Relaxed surfaces of CuCrO4 (Cmcm)

Miller indices refer to the conventional cell with roughly a = 5.4 Å, b = 8.8 Å, c = 5.8 Å. A slab's termination, or an adsorbate's site, needn't be the most stable one. Unless it was free, the lattice is the bulk crystal's, which may come from another functional.

A (010) slab (12 Cr, 12 Cu and 48 O atoms), relaxed in r2SCAN+rVV10:
72
Lattice="5.4124 0 0 0 11.708 0 0 0 27.0371" pbc="T T F"
O 0 0.175 7.096
O 0 2.752 7.096
O 0 6.029 7.096
O 0 8.606 7.096
Cr 0 1.464 7.987
Cr 0 7.318 7.987
O 1.445 1.464 8.98
O 3.968 1.464 8.98
O 1.445 7.318 8.98
O 3.968 7.318 8.98
Cu 2.706 0.022 9.261
Cu 2.706 2.905 9.261
Cu 2.706 5.876 9.261
Cu 2.706 8.759 9.261
O 1.433 4.39 9.356
O 3.98 4.39 9.356
O 1.433 10.245 9.356
O 3.98 10.245 9.356
Cr 0 4.391 10.32
Cr 0 10.244 10.32
O 0 3.097 11.244
O 0 5.684 11.244
O 0 8.951 11.244
O 0 11.538 11.244
O 2.706 0.167 11.473
O 2.706 2.76 11.473
O 2.706 6.021 11.473
O 2.706 8.614 11.473
Cr 2.706 1.464 12.393
Cr 2.706 7.318 12.393
O 1.29 1.464 13.368
O 4.123 1.464 13.368
O 1.29 7.318 13.368
O 4.123 7.318 13.368
Cu 0 0.006 13.522
Cu 0 2.921 13.522
Cu 0 5.86 13.522
Cu 0 8.775 13.522
O 1.284 4.391 13.68
O 4.129 4.391 13.68
O 1.284 10.245 13.68
O 4.129 10.245 13.68
Cr 2.706 4.391 14.649
Cr 2.706 10.244 14.649
O 2.706 3.092 15.566
O 2.706 5.689 15.566
O 2.706 8.946 15.566
O 2.706 11.543 15.566
O 0 0.171 15.796
O 0 2.756 15.796
O 0 6.025 15.796
O 0 8.61 15.796
Cr 0 1.464 16.722
Cr 0 7.318 16.722
O 1.425 1.464 17.694
O 3.987 1.464 17.694
O 1.425 7.318 17.694
O 3.987 7.318 17.694
Cu 2.706 2.935 17.783
Cu 2.706 5.846 17.783
Cu 2.706 8.789 17.783
Cu 2.706 11.7 17.783
O 1.454 4.391 18.061
O 3.958 4.391 18.061
O 1.454 10.245 18.061
O 3.958 10.245 18.061
Cr 0 4.391 19.045
Cr 0 10.245 19.045
O 0 3.1 19.934
O 0 5.681 19.934
O 0 8.954 19.934
O 0 11.535 19.934

A (112) slab (20 Cr, 20 Cu and 80 O atoms), relaxed in r2SCAN+rVV10 with the first 44 atoms held:
120
Lattice="5.0913 0 0 -1.3249 21.7569 0 0 0 27.5146" pbc="T T F"
Cr -0.193 10.796 11.617
Cr -0.856 21.675 11.617
O 0.313 7.493 11.79
O -0.349 18.372 11.79
O 4.544 4.935 11.887
O 3.881 15.813 11.887
O 1.387 10.22 11.986
O 0.725 21.098 11.986
O 3.19 2.235 12.074
O 2.528 13.114 12.074
O 4.781 0.204 12.973
O 4.119 11.082 12.973
O 0.827 3.089 13.066
O 0.165 13.967 13.066
O 2.755 8.382 13.159
O 2.093 19.261 13.159
O 1.904 5.822 13.255
O 1.242 16.701 13.255
Cr 2.409 2.519 13.429
Cr 1.747 13.398 13.429
Cu -0.001 4.722 13.753
Cu 2.214 10.167 13.762
Cu -0.663 15.6 13.753
Cu 1.551 21.046 13.762
Cr 2.684 6.932 14.084
Cr 2.021 17.811 14.084
O 3.19 3.629 14.257
O 2.528 14.508 14.257
O 2.329 1.071 14.354
O 1.667 11.949 14.354
O 4.264 6.356 14.453
O 0.313 9.249 14.541
O 3.601 17.234 14.453
O -0.349 20.128 14.541
O 1.904 7.218 15.44
O 1.242 18.096 15.44
O 3.042 10.103 15.533
O 2.379 20.981 15.533
O 0.541 4.518 15.626
O -0.122 15.397 15.626
O 4.781 1.958 15.722
O 4.119 12.837 15.722
Cr -0.468 9.533 15.897
Cr -1.13 20.412 15.897
O 2.258 9.61 6.888
O 1.595 20.489 6.888
O 0.317 10.843 8.144
O -0.346 21.722 8.144
O 1.547 2.677 8.308
Cr 1.808 10.151 8.288
O 0.885 13.555 8.308
Cr 1.145 21.03 8.288
O 2.573 5.221 8.393
O 1.911 16.1 8.393
Cu 0.007 1.512 8.71
Cu -0.655 12.391 8.71
O 3.51 0.419 8.831
O 2.847 11.297 8.831
Cu 1.979 6.877 9.002
Cu 1.316 17.755 9.003
Cr 2.495 3.723 9.143
Cr 1.832 14.601 9.143
O 4.077 3.09 9.433
O 1.742 8.74 9.366
O 3.414 13.969 9.433
O 1.079 19.618 9.366
O 0.223 6.194 9.515
O -0.44 17.072 9.515
O 1.801 3.984 10.548
O 1.139 14.862 10.548
O 3.047 6.96 10.721
O 2.385 17.839 10.721
O 0.557 1.38 10.78
O 4.098 9.707 10.76
O -0.106 12.259 10.78
O 3.435 20.586 10.76
Cr 4.615 6.391 10.974
Cr 3.952 17.269 10.974
Cu -0.087 3.116 11.273
Cu 2.255 8.644 11.267
Cu -0.75 13.994 11.273
Cu 1.592 19.522 11.267
Cu 2.83 0.803 16.235
Cu 0.089 6.34 16.249
Cu 2.168 11.681 16.235
Cu -0.573 17.219 16.249
Cr 0.473 3.062 16.541
Cr -0.189 13.94 16.541
O 4.538 8.072 16.738
O 3.875 18.95 16.737
O 2.041 2.489 16.8
O 0.327 10.624 16.755
O 1.379 13.368 16.8
O -0.336 21.503 16.755
O 3.299 5.48 16.971
O 2.636 16.358 16.971
O 4.865 3.26 17.997
O 4.202 14.138 17.998
O 3.346 0.718 18.135
O 1.019 6.367 18.086
O 2.683 11.597 18.135
O 0.356 17.245 18.086
Cr 2.601 5.737 18.375
Cr 1.938 16.616 18.375
Cu 3.099 2.581 18.508
Cu 2.436 13.459 18.508
O 1.577 9.041 18.682
O 0.915 19.92 18.682
Cu -0.009 7.946 18.81
Cu -0.672 18.825 18.809
O 2.519 4.236 19.121
O 1.857 15.114 19.121
O 3.543 6.785 19.214
Cr 2.616 10.19 19.221
O 2.88 17.663 19.214
Cr 1.954 21.069 19.22
O 4.107 9.498 19.368
O 3.444 20.377 19.368
O 2.166 10.742 20.616
O 1.503 21.62 20.616

A (011) slab (20 Cr, 20 Cu and 80 O atoms), relaxed in r2SCAN+rVV10 with the first 44 atoms held:
120
Lattice="5.4124 0 0 0 20.8481 0 0 0 26.2132" pbc="T T F"
Cr 2.706 1.209 11.254
Cr 2.706 11.633 11.254
O 2.706 8.061 11.707
O 2.706 18.485 11.707
O 1.293 0.397 11.805
O 4.119 0.397 11.805
O 2.706 2.699 11.808
O 1.293 10.821 11.805
O 4.119 10.821 11.805
O 2.706 13.123 11.808
O 0 3.036 11.984
O 1.419 5.332 11.992
O 3.993 5.332 11.992
O 0 13.46 11.984
O 1.419 15.756 11.992
O 3.993 15.756 11.992
O 0 8.1 12.086
O 0 18.524 12.086
Cr 0 4.526 12.54
Cr 0 14.95 12.54
Cu 0 1.079 13.104
Cu 2.706 6.297 13.113
Cu 0 11.503 13.104
Cu 2.706 16.721 13.113
Cr 0 8.064 13.676
Cr 0 18.488 13.676
O 0 4.493 14.129
O 0 14.917 14.129
O 1.413 7.253 14.226
O 3.999 7.253 14.226
O 0 9.555 14.23
O 1.413 17.677 14.226
O 3.999 17.677 14.226
O 0 19.979 14.23
O 1.287 1.764 14.414
O 4.125 1.764 14.414
O 2.706 9.892 14.406
O 1.287 12.188 14.414
O 4.125 12.188 14.414
O 2.706 20.316 14.406
O 2.706 4.532 14.508
O 2.706 14.956 14.508
Cr 2.706 0.958 14.962
Cr 2.706 11.382 14.962
O 0 4.509 6.998
O 0 14.933 6.998
O 1.343 1.944 7.298
O 4.07 1.944 7.298
O 0 9.909 7.287
O 1.343 12.368 7.298
O 4.07 12.368 7.298
O 0 20.333 7.287
Cr 0 1.114 7.795
Cr 0 11.538 7.795
Cu 0 8.323 8.208
Cu 0 18.747 8.208
Cu 2.706 2.88 8.265
Cu 2.706 13.304 8.265
Cr 0 4.845 8.515
Cr 0 15.269 8.515
O 0 6.485 8.685
O 0 16.909 8.685
O 1.413 4.124 9.197
O 3.999 4.124 9.197
O 1.413 14.548 9.197
O 3.999 14.548 9.197
O 0 1.123 9.389
O 0 11.547 9.389
O 2.706 6.631 9.523
O 2.706 17.055 9.523
O 1.317 8.944 9.604
O 4.096 8.944 9.604
O 1.317 19.368 9.604
O 4.096 19.368 9.604
O 2.706 1.242 9.667
O 2.706 11.666 9.667
Cr 2.706 8.116 10.122
Cr 2.706 18.54 10.122
Cu 2.706 4.732 10.588
Cu 2.706 15.156 10.588
Cu 0 9.852 10.712
Cu 0 20.276 10.712
Cu 0 2.74 15.515
Cu 0 13.164 15.515
Cu 2.706 7.85 15.621
Cu 2.706 18.274 15.621
Cr 2.706 4.478 16.094
Cr 2.706 14.902 16.094
O 2.706 0.932 16.548
O 2.706 11.356 16.548
O 1.314 3.655 16.614
O 4.098 3.655 16.614
O 1.314 14.079 16.614
O 4.098 14.079 16.614
O 2.706 5.963 16.692
O 2.706 16.387 16.692
O 0 1.077 16.822
O 0 11.501 16.822
O 1.421 8.477 17.019
O 3.992 8.477 17.019
O 1.42 18.901 17.019
O 3.992 18.901 17.019
O 0 6.125 17.533
O 0 16.549 17.534
Cr 0 7.763 17.701
Cr 0 18.188 17.701
Cu 0 4.287 18.017
Cu 2.706 9.724 17.957
Cu 0 14.711 18.017
Cu 2.706 20.148 17.957
Cr 0 1.073 18.422
Cr 0 11.497 18.422
O 1.343 0.24 18.914
O 4.07 0.24 18.914
O 0 2.694 18.933
O 1.343 10.664 18.914
O 4.07 10.664 18.914
O 0 13.118 18.933
O 0 8.104 19.217
O 0 18.529 19.217

A (001) slab (8 Cr, 8 Cu and 32 O atoms), relaxed in r2SCAN+rVV10:
48
Lattice="5.4124 0 0 0 8.6251 0 0 0 25.988" pbc="T T F"
O 0 2.462 7.037
O 2.706 6.72 7.128
Cu 0 0.756 7.601
Cr 0 3.301 8.546
Cr 2.706 7.491 8.49
O 1.282 8.464 8.625
O 4.13 8.464 8.625
O 1.346 4.225 8.67
O 4.066 4.225 8.67
O 2.706 6.499 9.733
O 0 2.247 9.752
Cu 2.706 4.328 10.017
Cu 0 8.549 10.138
O 2.706 2.061 10.238
O 0 6.403 10.256
Cr 2.706 1.147 11.538
O 1.418 4.481 11.514
O 3.995 4.481 11.514
Cr 0 5.452 11.534
O 1.293 0.163 11.564
O 4.119 0.163 11.564
O 2.706 2.077 12.827
O 0 6.354 12.842
Cu 2.706 4.309 12.963
Cu 0 8.623 13.029
O 0 2.238 13.175
O 2.706 6.586 13.162
O 1.418 4.144 14.44
O 3.994 4.144 14.44
Cr 0 3.166 14.466
Cr 2.706 7.486 14.472
O 1.282 8.451 14.491
O 4.13 8.451 14.491
O 0 2.252 15.767
O 2.706 6.537 15.751
Cu 2.706 4.388 15.876
Cu 0 8.611 15.997
O 2.706 2.064 16.252
O 0 6.443 16.275
O 1.361 0.086 17.339
O 4.052 0.086 17.339
O 1.421 4.473 17.381
O 3.992 4.473 17.381
Cr 2.706 1.014 17.461
Cr 0 5.449 17.516
Cu 2.706 3.563 18.402
O 0 6.221 18.877
O 2.706 1.855 18.966

A (010) slab (20 Cr, 20 Cu and 80 O atoms), relaxed in r2SCAN+rVV10 with the first 44 atoms held:
120
Lattice="5.4124 0 0 0 11.708 0 0 0 35.6621" pbc="T T F"
O 1.287 4.391 13.69
O 4.125 4.391 13.69
O 1.287 10.245 13.69
O 4.125 10.245 13.69
Cr 2.706 4.391 14.664
Cr 2.706 10.245 14.664
O 2.706 3.094 15.585
O 2.706 5.687 15.585
O 2.706 8.948 15.585
O 2.706 11.541 15.585
O 0 0.168 15.765
O 0 2.759 15.765
O 0 6.022 15.765
O 0 8.613 15.765
Cr 0 1.464 16.687
Cr 0 7.318 16.687
O 1.413 1.464 17.668
O 3.999 1.464 17.668
O 1.413 7.318 17.668
O 3.999 7.318 17.668
Cu 2.706 0.006 17.834
Cu 2.706 2.921 17.834
Cu 2.706 5.86 17.834
Cu 2.706 8.775 17.834
O 1.419 4.391 18.002
O 3.993 4.391 18.002
O 1.419 10.245 18.002
O 3.993 10.245 18.002
Cr 0 4.391 18.977
Cr 0 10.245 18.977
O 0 3.094 19.897
O 0 5.687 19.897
O 0 8.948 19.897
O 0 11.541 19.897
O 2.706 0.168 20.078
O 2.706 2.759 20.078
O 2.706 6.022 20.078
O 2.706 8.613 20.078
Cr 2.706 1.464 20.999
Cr 2.706 7.318 20.999
O 1.293 1.464 21.98
O 4.119 1.464 21.98
O 1.293 7.318 21.98
O 4.119 7.318 21.98
O 0 0.175 7.095
O 0 2.752 7.095
O 0 6.029 7.095
O 0 8.606 7.095
Cr 0 1.464 7.987
Cr 0 7.318 7.987
O 1.445 1.464 8.979
O 3.968 1.464 8.979
O 1.445 7.318 8.979
O 3.968 7.318 8.979
Cu 2.706 0.022 9.26
Cu 2.706 2.905 9.26
Cu 2.706 5.876 9.26
Cu 2.706 8.759 9.26
O 1.433 4.39 9.356
O 3.98 4.39 9.356
O 1.433 10.245 9.356
O 3.98 10.245 9.356
Cr 0 4.391 10.321
Cr 0 10.244 10.321
O 0 3.097 11.245
O 0 5.684 11.245
O 0 8.951 11.245
O 0 11.538 11.245
O 2.706 0.167 11.471
O 2.706 2.76 11.471
O 2.706 6.021 11.471
O 2.706 8.614 11.471
Cr 2.706 1.464 12.391
Cr 2.706 7.318 12.391
O 1.29 1.464 13.365
O 4.123 1.464 13.365
O 1.29 7.318 13.365
O 4.123 7.318 13.365
Cu 0 0.005 13.521
Cu 0 2.922 13.521
Cu 0 5.859 13.521
Cu 0 8.776 13.521
Cu 0 0.007 22.147
Cu 0 2.92 22.147
Cu 0 5.861 22.147
Cu 0 8.774 22.147
O 1.283 4.391 22.306
O 4.129 4.391 22.306
O 1.283 10.245 22.306
O 4.129 10.245 22.306
Cr 2.706 4.391 23.274
Cr 2.706 10.244 23.274
O 2.706 3.092 24.191
O 2.706 5.689 24.191
O 2.706 8.946 24.191
O 2.706 11.543 24.191
O 0 0.172 24.419
O 0 2.755 24.419
O 0 6.026 24.419
O 0 8.609 24.419
Cr 0 1.464 25.345
Cr 0 7.318 25.345
O 1.425 1.464 26.317
O 3.987 1.464 26.317
O 1.425 7.318 26.317
O 3.987 7.318 26.317
Cu 2.706 2.935 26.408
Cu 2.706 5.846 26.408
Cu 2.706 8.789 26.408
Cu 2.706 11.7 26.408
O 1.454 4.391 26.686
O 3.959 4.391 26.686
O 1.454 10.245 26.686
O 3.959 10.245 26.686
Cr 0 4.391 27.669
Cr 0 10.245 27.669
O 0 3.1 28.558
O 0 5.681 28.558
O 0 8.954 28.558
O 0 11.535 28.558
